Relaxed structures from a DFT study of Se on Si's site at the coherent twin boundary on (111) in SiC (F-43m)

They can include metastable forms and reference structures, such as a clean host or a free molecule. Learned potentials proposed many of the starting structures, and made any amorphous part.

A guest at one site (C168SeSi167), relaxed in r2SCAN:
336
Lattice="9.2414 -5.3355 0 0 10.671 0 0 0 35.2273" pbc="T T T"
C 9.226 -5.326 1.876
C 7.685 -2.658 1.871
C 4.591 -2.65 1.854
C 3.063 0.012 1.873
C 6.147 0.009 1.877
C 9.227 0.007 1.876
C 1.524 2.677 1.876
C 4.609 2.678 1.876
C 7.686 2.678 1.876
C 3.067 5.344 1.877
C 6.145 5.346 1.871
C 1.522 8.013 1.873
Si 6.127 -3.536 2.476
Si 9.223 -3.548 2.504
Si 1.525 -0.88 2.497
Si 4.602 -0.878 2.498
Si 7.686 -0.883 2.505
Si 3.068 1.791 2.498
Si 6.148 1.787 2.504
Si 9.225 1.785 2.498
Si 1.527 4.454 2.505
Si 4.608 4.457 2.505
Si 7.685 4.459 2.504
Si 3.062 7.125 2.498
C 6.109 -3.526 4.334
C 9.223 -3.554 4.397
C 1.53 -0.882 4.392
C 4.6 -0.873 4.387
C 7.689 -0.885 4.395
C 3.072 1.793 4.388
C 6.151 1.788 4.393
C 9.226 1.781 4.39
C 1.527 4.452 4.393
C 4.611 4.457 4.395
C 7.689 4.461 4.397
C 3.057 7.125 4.387
Si 7.631 -4.406 4.991
Si 3.074 -1.774 5.021
Si 6.136 -1.766 5.013
Si 9.23 -1.777 5.023
Si 1.536 0.898 4.99
Si 4.613 0.9 5.02
Si 7.688 0.893 5.019
Si 3.072 3.568 5.018
Si 6.154 3.568 5.023
Si 9.232 3.559 4.99
Si 1.528 6.227 5.02
Si 4.599 6.242 5.014
C 7.377 6.409 6.771
C 3.086 -1.781 6.912
C 9.234 -1.791 6.914
C 6.127 -1.72 6.905
C 1.686 0.913 6.888
C 4.642 0.91 6.91
C 7.705 0.89 6.909
C 3.082 3.556 6.909
C 6.167 3.569 6.914
C 1.532 6.199 6.91
C 4.552 6.226 6.906
C 0.05 8.763 6.891
Si 4.623 -2.669 7.533
Si 7.644 -2.639 7.514
Si 6.16 0.023 7.542
Si 9.238 -0.009 7.544
Si 4.627 2.676 7.544
Si 3.06 5.327 7.542
Si 6.106 5.37 7.514
Se 0.065 -0.032 7.573
Si 3.148 -0.014 7.556
Si 1.549 2.688 7.553
Si 7.688 2.653 7.554
Si 1.586 7.955 7.557
C 4.635 -2.676 9.433
C 7.711 -2.679 9.423
C 3.115 -0.01 9.447
C 6.18 -0.003 9.439
C 1.554 2.652 9.443
C 4.637 2.663 9.44
C 7.722 2.664 9.444
C 0.013 5.325 9.44
C 3.092 5.321 9.439
C 6.175 5.332 9.423
C 1.566 7.979 9.447
C 0.067 -0.039 9.597
Si 7.7 -4.446 10.066
Si 3.103 -1.791 10.072
Si 6.175 -1.787 10.06
Si 1.605 0.888 10.108
Si 4.649 0.886 10.073
Si 7.717 0.878 10.069
Si 0.007 3.544 10.061
Si 3.098 3.549 10.069
Si 6.175 3.558 10.062
Si 1.557 6.202 10.074
Si 4.635 6.217 10.06
Si 0.033 8.837 10.108
C 6.176 -1.788 11.95
C 7.72 -4.457 11.953
C 3.097 -1.788 11.957
C 1.571 0.885 11.98
C 4.641 0.883 11.959
C 7.718 0.879 11.956
C 0.014 3.546 11.95
C 3.097 3.547 11.956
C 6.178 3.551 11.951
C 1.556 6.21 11.96
C 4.636 6.217 11.95
C 0.019 8.868 11.98
Si 6.174 -3.565 12.581
Si 1.561 -0.901 12.594
Si 4.638 -0.897 12.584
Si 7.716 -0.9 12.582
Si 0.018 1.771 12.586
Si 3.107 1.775 12.599
Si 6.18 1.772 12.585
Si 1.555 4.433 12.585
Si 4.637 4.44 12.582
Si 7.717 4.434 12.586
Si 0.017 7.092 12.599
Si 3.097 7.103 12.584
C 6.175 -3.565 14.468
C 1.556 -0.898 14.476
C 4.636 -0.897 14.47
C 7.715 -0.898 14.469
C 0.014 1.77 14.471
C 3.099 1.772 14.48
C 6.177 1.773 14.471
C 1.554 4.436 14.471
C 4.635 4.439 14.469
C 7.716 4.438 14.471
C 0.015 7.101 14.48
C 3.095 7.105 14.47
Si 4.634 -2.675 15.098
Si 7.714 -2.676 15.098
Si 0.014 -0.008 15.1
Si 3.096 -0.007 15.102
Si 6.175 -0.007 15.098
Si 1.555 2.659 15.101
Si 4.638 2.662 15.103
Si 7.716 2.66 15.101
Si 0.014 5.324 15.103
Si 3.094 5.327 15.098
Si 6.175 5.328 15.098
Si 1.555 7.994 15.103
C 4.632 -2.674 16.984
C 7.712 -2.674 16.984
C 0.011 -0.006 16.985
C 3.092 -0.006 16.987
C 6.172 -0.006 16.984
C 1.551 2.661 16.986
C 4.634 2.663 16.987
C 7.713 2.662 16.987
C 0.011 5.327 16.987
C 3.091 5.329 16.984
C 6.172 5.33 16.984
C 1.552 7.996 16.987
Si 7.712 -4.452 17.613
Si 3.092 -1.785 17.614
Si 6.172 -1.784 17.612
Si 1.551 0.883 17.614
Si 4.632 0.884 17.614
Si 7.712 0.883 17.614
Si 0.01 3.55 17.614
Si 3.091 3.551 17.613
Si 6.172 3.552 17.614
Si 1.551 6.218 17.614
Si 4.631 6.219 17.612
Si 0.011 8.887 17.614
C 7.709 -4.45 19.499
C 3.089 -1.783 19.499
C 6.169 -1.783 19.498
C 1.548 0.885 19.499
C 4.629 0.885 19.499
C 7.709 0.885 19.499
C 0.008 3.552 19.5
C 3.088 3.553 19.499
C 6.169 3.553 19.5
C 1.548 6.22 19.499
C 4.628 6.221 19.498
C 0.008 8.888 19.499
Si 6.168 -3.561 20.126
Si 1.548 -0.893 20.127
Si 4.628 -0.893 20.127
Si 7.708 -0.893 20.127
Si 0.007 1.774 20.127
Si 3.088 1.775 20.127
Si 6.168 1.775 20.127
Si 1.547 4.442 20.127
Si 4.628 4.443 20.127
Si 7.709 4.443 20.127
Si 0.007 7.11 20.127
Si 3.088 7.11 20.127
C 6.165 -3.559 22.012
C 1.544 -0.891 22.013
C 4.625 -0.891 22.012
C 7.705 -0.891 22.012
C 0.004 1.776 22.013
C 3.085 1.776 22.013
C 6.165 1.777 22.013
C 1.544 4.444 22.013
C 4.625 4.444 22.012
C 7.705 4.444 22.013
C 0.004 7.112 22.013
C 3.085 7.112 22.012
Si 4.624 -2.669 22.64
Si 7.705 -2.67 22.64
Si 0.004 -0.002 22.64
Si 3.084 -0.002 22.64
Si 6.164 -0.002 22.64
Si 1.544 2.666 22.64
Si 4.624 2.666 22.64
Si 7.705 2.666 22.64
Si 0.003 5.334 22.64
Si 3.084 5.334 22.64
Si 6.164 5.334 22.64
Si 1.544 8.001 22.64
C 4.621 -2.668 24.525
C 7.702 -2.668 24.525
C 0.001 0 24.525
C 3.081 0 24.525
C 6.161 0 24.525
C 1.541 2.668 24.525
C 4.621 2.668 24.525
C 7.702 2.668 24.525
C 0 5.336 24.525
C 3.081 5.336 24.525
C 6.161 5.336 24.525
C 1.541 8.003 24.525
Si 7.701 -4.446 25.157
Si 3.08 -1.778 25.157
Si 6.161 -1.778 25.157
Si 1.54 0.89 25.157
Si 4.621 0.89 25.157
Si 7.701 0.89 25.157
Si 0 3.557 25.157
Si 3.08 3.557 25.157
Si 6.161 3.557 25.157
Si 1.54 6.225 25.157
Si 4.621 6.225 25.157
Si 0 8.893 25.157
C 7.697 -4.444 27.048
C 3.077 -1.776 27.048
C 6.157 -1.776 27.048
C 9.238 -1.776 27.048
C 1.537 0.892 27.048
C 4.617 0.892 27.048
C 7.698 0.892 27.048
C 3.077 3.559 27.048
C 6.158 3.559 27.048
C 9.238 3.56 27.048
C 1.537 6.227 27.048
C 4.617 6.227 27.048
Si 9.237 -5.333 27.674
Si 4.617 -2.665 27.674
Si 7.697 -2.665 27.674
Si 3.076 0.003 27.674
Si 6.157 0.003 27.674
Si 9.238 0.003 27.674
Si 1.536 2.671 27.674
Si 4.617 2.67 27.674
Si 7.697 2.67 27.674
Si 3.077 5.338 27.674
Si 6.157 5.338 27.674
Si 1.536 8.006 27.674
C 9.234 -5.33 29.559
C 4.613 -2.663 29.559
C 7.694 -2.663 29.559
C 3.073 0.005 29.559
C 6.154 0.005 29.559
C 9.235 0.005 29.56
C 1.533 2.672 29.56
C 4.614 2.672 29.56
C 7.694 2.672 29.56
C 3.073 5.34 29.559
C 6.154 5.34 29.559
C 1.533 8.008 29.559
Si 6.153 -3.552 30.187
Si 9.234 -3.552 30.187
Si 1.532 -0.884 30.186
Si 4.613 -0.884 30.187
Si 7.694 -0.884 30.188
Si 3.073 1.783 30.188
Si 6.153 1.783 30.188
Si 9.234 1.783 30.188
Si 1.533 4.451 30.188
Si 4.613 4.451 30.188
Si 7.693 4.451 30.187
Si 3.073 7.119 30.187
C 6.15 -3.55 32.073
C 9.231 -3.55 32.073
C 1.528 -0.881 32.071
C 4.61 -0.882 32.073
C 7.691 -0.882 32.073
C 3.07 1.785 32.074
C 6.151 1.785 32.074
C 9.231 1.785 32.074
C 1.53 4.453 32.074
C 4.61 4.452 32.073
C 7.69 4.453 32.073
C 3.07 7.121 32.073
Si 7.69 -4.439 32.701
Si 3.067 -1.77 32.697
Si 6.15 -1.771 32.7
Si 9.231 -1.771 32.701
Si 1.529 0.897 32.701
Si 4.61 0.896 32.702
Si 7.691 0.896 32.702
Si 3.07 3.564 32.702
Si 6.15 3.564 32.701
Si 9.23 3.564 32.701
Si 1.53 6.232 32.702
Si 4.609 6.232 32.7
C 7.688 -4.438 34.587
C 3.062 -1.767 34.58
C 6.147 -1.77 34.585
C 9.229 -1.77 34.587
C 1.526 0.898 34.587
C 4.608 0.897 34.589
C 7.688 0.898 34.589
C 3.068 3.565 34.589
C 6.148 3.565 34.587
C 9.227 3.566 34.587
C 1.527 6.233 34.589
C 4.607 6.233 34.585
Si 9.227 -5.326 35.215
Si 4.6 -2.655 35.204
Si 7.688 -2.658 35.213
Si 3.065 0.009 35.212
Si 6.148 0.008 35.216
Si 9.228 0.008 35.216
Si 1.526 2.676 35.216
Si 4.608 2.676 35.215
Si 7.687 2.677 35.216
Si 3.068 5.344 35.216
Si 6.147 5.344 35.213
Si 1.525 8.013 35.212

A guest at one site (C168SeSi167), relaxed in r2SCAN:
336
Lattice="9.2414 -5.3355 0 0 10.671 0 0 0 35.2273" pbc="T T T"
C 4.632 -2.658 1.873
C 7.717 -2.659 1.874
C 0.015 0.009 1.874
C 3.096 0.01 1.869
C 6.175 0.009 1.875
C 1.556 2.677 1.869
C 4.65 2.685 1.853
C 7.719 2.677 1.871
C 0.014 5.342 1.873
C 3.094 5.344 1.875
C 6.178 5.347 1.871
C 1.555 8.014 1.874
Si 6.173 -3.545 2.495
Si 1.556 -0.877 2.503
Si 4.633 -0.879 2.502
Si 7.715 -0.882 2.502
Si 0.018 1.787 2.503
Si 3.113 1.798 2.476
Si 6.179 1.79 2.496
Si 1.555 4.452 2.502
Si 4.639 4.457 2.496
Si 7.716 4.456 2.496
Si 0.016 7.119 2.495
Si 3.093 7.123 2.502
C 3.132 1.809 4.335
C 6.168 -3.543 4.385
C 1.551 -0.874 4.396
C 4.63 -0.879 4.392
C 7.714 -0.885 4.39
C 0.018 1.781 4.397
C 6.185 1.789 4.385
C 1.553 4.45 4.392
C 4.641 4.462 4.385
C 7.712 4.453 4.391
C 0.015 7.114 4.385
C 3.09 7.124 4.39
Si 7.704 -4.436 4.988
Si 3.088 -1.768 5.022
Si 6.17 -1.768 5.017
Si 1.61 0.93 4.992
Si 4.644 0.906 5.013
Si 7.714 0.89 5.018
Si 0.012 3.559 5.022
Si 3.106 3.57 5.013
Si 6.168 3.562 5.019
Si 1.554 6.228 5.017
Si 4.627 6.236 5.018
Si 0.009 8.891 4.988
C 1.863 1.076 6.776
C 3.075 -1.766 6.912
C 6.159 -1.778 6.906
C 4.689 0.891 6.903
C 7.709 0.861 6.907
C 9.194 3.412 6.884
C 0.008 3.546 6.912
C 3.115 3.616 6.903
C 6.157 3.555 6.909
C 1.539 6.224 6.906
C 4.6 6.246 6.907
C 7.551 6.257 6.884
Si 4.616 -2.658 7.541
Si 3.137 0.035 7.515
Si 6.181 -0.009 7.538
Si 1.599 2.7 7.514
Si 4.62 2.668 7.53
Si 0.006 5.328 7.541
Si 3.082 5.358 7.538
Si 7.692 -2.646 7.55
Si 7.658 2.618 7.554
Si 6.095 5.324 7.554
Se 9.181 5.302 7.559
Si 1.554 7.986 7.55
C 7.69 -2.68 9.44
C 3.071 -0.001 9.422
C 6.153 -0.012 9.436
C 9.232 -0.008 9.437
C 7.679 2.646 9.444
C 1.534 2.661 9.422
C 4.609 2.662 9.431
C 3.066 5.335 9.436
C 6.131 5.328 9.444
C 1.523 8.001 9.44
C 4.608 8 9.437
C 9.183 5.302 9.59
Si 6.147 -1.784 10.066
Si 9.238 -1.789 10.059
Si 1.546 0.893 10.063
Si 4.611 0.884 10.058
Si 7.688 0.87 10.07
Si 6.142 3.547 10.069
Si 9.213 3.506 10.102
Si 3.07 3.552 10.058
Si 1.528 6.216 10.066
Si 4.597 6.224 10.07
Si 7.643 6.226 10.102
Si 3.069 8.895 10.059
C 9.231 -1.788 11.948
C 1.526 0.882 11.95
C 4.609 0.884 11.948
C 3.069 3.551 11.948
C 3.067 8.889 11.948
C 6.147 -1.786 11.954
C 7.689 0.877 11.957
C 6.148 3.55 11.954
C 9.226 3.535 11.975
C 1.527 6.217 11.954
C 4.604 6.221 11.957
C 7.675 6.223 11.975
Si 9.227 -3.562 12.582
Si 4.607 -0.894 12.579
Si 7.69 -0.9 12.582
Si 3.071 1.773 12.579
Si 6.149 1.77 12.581
Si 9.228 1.76 12.595
Si 1.529 4.438 12.579
Si 4.607 4.441 12.581
Si 7.684 4.437 12.59
Si 3.065 7.11 12.582
Si 6.138 7.113 12.595
Si 1.528 9.773 12.582
C 9.231 -3.563 14.468
C 4.609 -0.894 14.466
C 7.691 -0.897 14.468
C 3.07 1.773 14.466
C 6.15 1.772 14.468
C 9.23 1.768 14.477
C 1.53 4.44 14.466
C 4.609 4.441 14.467
C 7.689 4.44 14.473
C 3.068 7.11 14.468
C 6.146 7.11 14.477
C 1.529 9.776 14.468
Si 7.69 -2.674 15.098
Si 3.07 -0.005 15.095
Si 6.151 -0.006 15.095
Si 9.231 -0.009 15.099
Si 1.53 2.662 15.095
Si 4.61 2.662 15.095
Si 7.69 2.66 15.099
Si 3.069 5.331 15.095
Si 6.149 5.33 15.099
Si 9.231 5.33 15.097
Si 1.529 7.998 15.098
Si 4.607 8 15.099
C 7.693 -2.672 16.984
C 3.072 -0.004 16.982
C 6.153 -0.005 16.981
C 9.233 -0.006 16.984
C 1.532 2.663 16.982
C 4.613 2.664 16.981
C 7.692 2.663 16.984
C 3.072 5.332 16.981
C 6.152 5.331 16.984
C 9.233 5.331 16.983
C 1.532 8 16.984
C 4.611 8 16.984
Si 6.153 -1.782 17.61
Si 9.234 -1.784 17.611
Si 1.533 0.885 17.61
Si 4.613 0.885 17.609
Si 7.693 0.884 17.611
Si 3.073 3.553 17.609
Si 6.153 3.553 17.611
Si 9.233 3.553 17.611
Si 1.532 6.221 17.61
Si 4.612 6.221 17.611
Si 7.693 6.221 17.611
Si 3.072 8.889 17.611
C 6.156 -1.781 19.496
C 9.236 -1.782 19.497
C 1.535 0.887 19.496
C 4.616 0.887 19.495
C 7.696 0.886 19.496
C 3.075 3.555 19.495
C 6.155 3.554 19.497
C 9.236 3.555 19.497
C 1.535 6.222 19.496
C 4.615 6.222 19.496
C 7.696 6.222 19.497
C 3.075 8.891 19.497
Si 9.237 -3.56 20.124
Si 4.616 -0.891 20.124
Si 7.697 -0.892 20.124
Si 3.076 1.776 20.123
Si 6.156 1.776 20.124
Si 9.237 1.776 20.124
Si 1.536 4.444 20.124
Si 4.616 4.444 20.124
Si 7.696 4.444 20.124
Si 3.076 7.112 20.124
Si 6.156 7.112 20.124
Si 1.535 9.78 20.124
C 9.239 -3.558 22.01
C 4.619 -0.89 22.01
C 7.699 -0.89 22.01
C 3.078 1.778 22.009
C 6.159 1.778 22.01
C 9.239 1.778 22.01
C 1.538 4.446 22.01
C 4.618 4.446 22.01
C 7.699 4.446 22.01
C 3.078 7.113 22.01
C 6.159 7.113 22.01
C 1.538 9.781 22.01
Si 7.699 -2.668 22.637
Si 3.079 0 22.637
Si 6.159 0 22.637
Si 9.24 0 22.637
Si 1.539 2.667 22.637
Si 4.619 2.667 22.637
Si 7.699 2.667 22.637
Si 3.079 5.335 22.637
Si 6.159 5.335 22.637
Si 9.24 5.335 22.637
Si 1.538 8.003 22.637
Si 4.619 8.003 22.637
C 4.622 -2.667 24.522
C 7.702 -2.667 24.522
C 0.001 0.001 24.523
C 3.081 0.001 24.522
C 6.162 0.001 24.522
C 1.541 2.669 24.522
C 4.622 2.669 24.522
C 7.702 2.669 24.522
C 0.001 5.337 24.522
C 3.081 5.337 24.522
C 6.162 5.337 24.522
C 1.541 8.004 24.522
Si 7.703 -4.445 25.155
Si 3.082 -1.777 25.155
Si 6.162 -1.777 25.155
Si 1.542 0.891 25.155
Si 4.622 0.891 25.155
Si 7.703 0.891 25.155
Si 0.001 3.558 25.155
Si 3.082 3.558 25.155
Si 6.162 3.558 25.155
Si 1.542 6.226 25.155
Si 4.622 6.226 25.155
Si 0.002 8.894 25.155
C 7.706 -4.443 27.046
C 3.085 -1.775 27.046
C 6.165 -1.776 27.046
C 1.545 0.892 27.046
C 4.625 0.892 27.046
C 7.706 0.892 27.046
C 0.004 3.56 27.046
C 3.085 3.56 27.046
C 6.165 3.56 27.046
C 1.544 6.228 27.046
C 4.625 6.228 27.046
C 0.004 8.896 27.046
Si 4.625 -2.665 27.672
Si 7.706 -2.664 27.672
Si 0.005 0.004 27.671
Si 3.085 0.003 27.672
Si 6.166 0.003 27.672
Si 1.545 2.671 27.672
Si 4.626 2.671 27.672
Si 7.706 2.671 27.671
Si 0.005 5.339 27.672
Si 3.085 5.339 27.672
Si 6.166 5.339 27.671
Si 1.545 8.007 27.672
C 4.628 -2.663 29.557
C 7.709 -2.663 29.557
C 0.008 0.005 29.556
C 3.088 0.005 29.557
C 6.168 0.005 29.557
C 1.548 2.673 29.557
C 4.628 2.673 29.557
C 7.709 2.673 29.557
C 0.007 5.34 29.557
C 3.088 5.34 29.557
C 6.169 5.341 29.557
C 1.548 8.008 29.557
Si 6.169 -3.552 30.185
Si 1.548 -0.884 30.185
Si 4.629 -0.884 30.185
Si 7.709 -0.884 30.185
Si 0.008 1.784 30.185
Si 3.089 1.784 30.185
Si 6.169 1.784 30.185
Si 1.548 4.452 30.185
Si 4.629 4.452 30.185
Si 7.71 4.452 30.184
Si 0.008 7.119 30.185
Si 3.088 7.119 30.185
C 6.171 -3.551 32.072
C 1.551 -0.883 32.071
C 4.631 -0.883 32.071
C 7.711 -0.883 32.071
C 0.011 1.785 32.071
C 3.091 1.785 32.071
C 6.172 1.785 32.07
C 1.55 4.453 32.071
C 4.631 4.453 32.07
C 7.713 4.454 32.069
C 0.01 7.121 32.072
C 3.091 7.12 32.071
Si 7.713 -4.439 32.698
Si 3.091 -1.772 32.698
Si 6.172 -1.772 32.7
Si 1.551 0.896 32.698
Si 4.632 0.896 32.698
Si 7.712 0.896 32.699
Si 0.011 3.564 32.698
Si 3.091 3.564 32.698
Si 6.174 3.565 32.695
Si 1.551 6.232 32.7
Si 4.631 6.231 32.699
Si 0.012 8.9 32.698
C 7.715 -4.438 34.585
C 3.093 -1.771 34.584
C 6.174 -1.771 34.587
C 1.554 0.897 34.585
C 4.634 0.898 34.583
C 7.714 0.897 34.586
C 0.013 3.565 34.584
C 3.094 3.566 34.583
C 6.179 3.568 34.578
C 1.553 6.233 34.587
C 4.633 6.233 34.586
C 0.014 8.901 34.585
Si 4.633 -2.659 35.213
Si 7.715 -2.66 35.213
Si 0.014 0.009 35.213
Si 3.094 0.008 35.211
Si 6.173 0.008 35.214
Si 1.553 2.677 35.211
Si 4.641 2.68 35.203
Si 7.716 2.677 35.21
Si 0.013 5.343 35.213
Si 3.093 5.343 35.214
Si 6.176 5.344 35.21
Si 1.554 8.012 35.213
